Relaxed point defects in Rb6Sn2O3Br4 (P-3m1)

Each is one defect in a periodic cell, named by the atoms that it adds and removes. Nearby atoms may have rearranged, and its site needn't be the most stable one. Unless it was free, the lattice is the bulk crystal's, which may come from another functional.

Se in place of one Br atom (Br15O12Rb24SeSn8, charge -1), relaxed in r2SCAN+rVV10:
60
Lattice="11.9522 0 0 5.9761 10.3509 0 0 0 14.2309" pbc="T T T"
O 4.487 2.583 0.012
Rb 2.988 5.175 0.02
O 5.962 5.173 0.021
Rb 8.968 5.174 0.02
Rb 11.954 10.347 0.022
O 14.918 10.348 0.007
Rb 5.978 10.349 0.074
Sn 5.983 3.443 1.1
Sn 11.954 3.464 1.063
Sn 8.978 8.623 1.072
Sn 14.933 8.611 1.073
Rb 2.932 1.69 2.515
Rb 9.025 1.692 2.516
Rb 11.954 6.898 2.483
Rb 5.978 6.965 2.518
Br 5.977 -0.001 3.577
Se 11.953 0.004 3.563
Br 2.988 5.174 3.579
Br 8.963 5.177 3.58
Rb 11.949 3.286 4.812
Rb 8.822 8.704 4.816
Rb 15.078 8.701 4.817
Rb 5.977 3.447 4.856
Br 11.955 6.898 5.947
Br 3.077 1.776 6.011
Br 8.872 1.775 6.012
Br 5.974 6.793 6.013
Rb 17.925 10.349 7.01
Rb 8.991 5.189 7.079
Rb 14.911 5.188 7.079
Rb 11.951 10.318 7.079
Br 5.973 3.449 8.302
Br 11.95 3.44 8.251
Br 8.953 8.632 8.257
Br 14.948 8.63 8.26
Rb 2.981 1.721 9.377
Rb 8.969 1.72 9.378
Rb 5.976 6.907 9.379
Rb 11.952 6.901 9.362
Br 8.974 5.175 10.639
Br 14.93 5.182 10.639
Br 5.982 10.344 10.637
Br 11.951 10.342 10.642
Rb 11.952 3.438 11.746
Rb 5.973 3.452 11.766
Rb 8.954 8.624 11.751
Rb 14.948 8.631 11.751
Sn 11.952 6.903 13.105
Sn 2.996 1.728 13.152
Sn 8.965 1.717 13.154
Sn 5.982 6.891 13.16
O 7.465 2.603 14.206
O 10.461 2.599 14.208
O 13.447 2.596 14.212
O 11.956 5.173 14.171
O 7.483 7.749 14.228
O 10.462 7.755 14.197
O 13.445 7.76 14.188
O 16.421 7.767 14.193
O 8.975 10.336 14.195

Se in place of one Br atom (Br15O12Rb24SeSn8, charge +1), loosely relaxed in r2SCAN+rVV10:
60
Lattice="11.9522 0 0 5.9761 10.3509 0 0 0 14.2309" pbc="T T T"
Rb 9.051 5.226 0.013
Rb 5.996 0.058 0.095
Rb 3.048 5.163 0.094
O 12.004 5.212 0.134
O 10.515 7.79 0.134
O 13.507 7.8 0.786
Sn 15.22 8.786 0.802
Sn 6.011 3.47 1.023
Sn 11.982 3.402 1.113
Sn 8.937 8.675 1.114
Rb 3.062 1.767 2.457
Rb 8.836 1.972 2.509
Rb 6.132 6.651 2.51
Rb 11.832 6.831 2.727
Se 16.594 9.592 2.675
Br 5.939 0.004 3.645
Br 2.975 5.139 3.646
Br 8.974 5.185 3.653
Rb 5.952 3.434 4.874
Rb 11.918 3.544 4.944
Rb 9.028 8.546 4.944
Rb 14.579 8.416 4.955
Br 2.756 1.589 5.882
Br 9.016 1.72 5.944
Br 5.999 6.945 5.944
Br 11.841 6.838 6.138
Rb 17.82 10.287 7.115
Rb 5.952 0.016 7.177
Rb 2.994 5.145 7.177
Rb 8.932 5.155 7.181
Br 5.945 3.432 8.243
Br 14.894 8.598 8.177
Br 11.961 3.465 8.323
Br 8.981 8.626 8.322
Rb 2.937 1.695 9.332
Rb 8.988 1.779 9.323
Rb 6.036 6.892 9.326
Rb 11.961 6.905 9.502
Br 0.001 0 10.544
Br 5.998 0.022 10.68
Br 3.021 5.183 10.678
Br 9.044 5.221 10.699
Rb 14.978 8.648 11.481
Rb 5.975 3.45 11.681
Rb 12.023 3.554 11.77
Rb 9.088 8.635 11.771
Sn 8.994 1.847 13.04
Sn 6.096 6.865 13.039
Sn 3.021 1.744 13.122
Sn 12.193 7.04 13.507
O 16.332 7.679 13.842
O 14.819 10.305 13.845
Rb 0.105 0.061 13.905
O 3.035 0.024 14.228
O 1.539 2.617 14.227
O 4.52 2.608 14.182
O 7.513 2.605 14.2
O 10.497 2.585 14.205
O 6.012 5.202 14.198
O 7.485 7.797 14.207

Se in place of one Br atom (Br15O12Rb24SeSn8, atomic moments summing to 0.6 μB), loosely relaxed in r2SCAN+rVV10:
60
Lattice="11.9522 0 0 5.9761 10.3509 0 0 0 14.2309" pbc="T T T"
O 11.977 5.192 0.019
O 10.485 7.776 0.016
Rb 6.007 0.015 0.09
Rb 3.017 5.194 0.09
O 13.478 7.781 0.471
Sn 11.962 3.431 1.065
Sn 5.989 3.458 1.063
Sn 8.953 8.643 1.065
Sn 15.169 8.756 1.124
Rb 2.923 1.687 2.444
Rb 8.879 1.873 2.499
Rb 6.063 6.75 2.5
Rb 11.906 6.873 2.608
Se 17.356 10.023 3.092
Br 8.968 5.175 3.606
Br 14.926 5.158 3.62
Br 11.933 10.344 3.619
Rb 11.879 3.442 4.848
Rb 8.922 8.565 4.847
Rb 5.915 3.414 4.868
Rb 14.802 8.545 4.884
Br 2.832 1.632 5.889
Br 8.897 1.769 5.985
Br 5.981 6.82 5.983
Br 11.911 6.876 6.041
Rb 17.799 10.275 6.889
Rb 14.916 5.159 7.145
Rb 11.927 10.337 7.145
Rb 8.946 5.164 7.153
Br 5.902 3.407 8.275
Br 11.943 3.461 8.267
Br 8.969 8.612 8.267
Br 14.914 8.611 8.255
Rb 2.906 1.678 9.323
Rb 8.98 1.73 9.371
Rb 5.989 6.911 9.373
Rb 11.972 6.911 9.453
Br 17.921 10.346 10.499
Br 5.99 0.003 10.682
Br 2.997 5.187 10.683
Br 8.987 5.187 10.669
Rb 5.966 3.445 11.726
Rb 11.983 3.526 11.748
Rb 9.044 8.614 11.748
Rb 14.979 8.647 11.715
Sn 3.016 1.74 13.122
Sn 8.969 1.76 13.112
Sn 6.01 6.887 13.11
Sn 12.124 6.999 13.336
Rb 0.056 0.032 13.962
O 16.42 7.754 14.137
O 14.926 10.343 14.14
O 3.011 0.008 14.197
O 1.513 2.604 14.196
O 4.494 2.595 14.223
O 7.484 2.596 14.217
O 10.475 2.63 14.161
O 5.99 5.183 14.216
Rb 9.013 5.203 14.217
O 7.514 7.757 14.162
